Relaxed surfaces of Ge3Ni2Zn (R-3m)

Miller indices refer to the conventional cell with roughly a = 4.0 Å, c = 39.1 Å. A slab's termination, or an adsorbate's site, needn't be the most stable one. Unless it was free, the lattice is the bulk crystal's, which may come from another functional.

A (0001) slab (6 Ge, 4 Ni and 2 Zn atoms), relaxed in RPBE:
12
Lattice="4.0677 0 0 -2.0338 3.5227 0 0 0 25.5576" pbc="T T F"
Ge 0 0 7.072
Ni 0 2.348 7.815
Ge 2.034 1.174 8.707
Zn 0 2.348 10.308
Ni 2.034 1.174 11.219
Ge 0 0 11.882
Ge 2.034 1.174 13.676
Ni 0 0 14.338
Zn 0 2.348 15.25
Ge 0 0 16.85
Ni 0 2.348 17.743
Ge 2.034 1.174 18.486

A (0001) slab with CO added as an adsorbate (1 C, 18 Ge, 12 Ni, 1 O and 6 Zn atoms), relaxed in RPBE with the first 24 atoms held:
38
Lattice="0 7.0454 0 -6.1015 3.5227 0 0 0 25.5576" pbc="T T F"
Ge 0 0 5.822
Ge -2.034 3.523 5.822
Ge -4.068 7.045 5.822
Ni -4.068 2.348 6.565
Ni 0 2.348 6.565
Ni -2.034 5.871 6.565
Ge -2.034 1.174 7.457
Ge -4.068 4.697 7.457
Ge 0 4.697 7.457
Zn -4.068 2.348 9.058
Zn 0 2.348 9.058
Zn -2.034 5.871 9.058
Ni -2.034 1.174 9.969
Ni -4.068 4.697 9.969
Ni 0 4.697 9.969
Ge 0 0 10.632
Ge -2.034 3.523 10.632
Ge -4.068 7.045 10.632
Ge -2.034 1.174 12.426
Ge -4.068 4.697 12.426
Ge 0 4.697 12.426
Ni 0 0 13.088
Ni -2.034 3.523 13.088
Ni -4.068 7.045 13.088
Zn -4.067 2.348 13.998
Zn -2.034 5.871 13.998
Zn 0 2.348 14.099
Ge -1.971 3.486 15.573
Ge -6.1 3.593 15.573
Ge -4.129 7.008 15.573
Ni -2.032 5.87 16.463
Ni -4.067 9.392 16.463
Ni -6.1 5.869 16.788
Ge -3.922 4.613 17.221
Ge -2.177 8.135 17.224
Ge -6.1 8.384 17.224
C -6.099 5.868 18.582
O -6.099 5.868 19.745
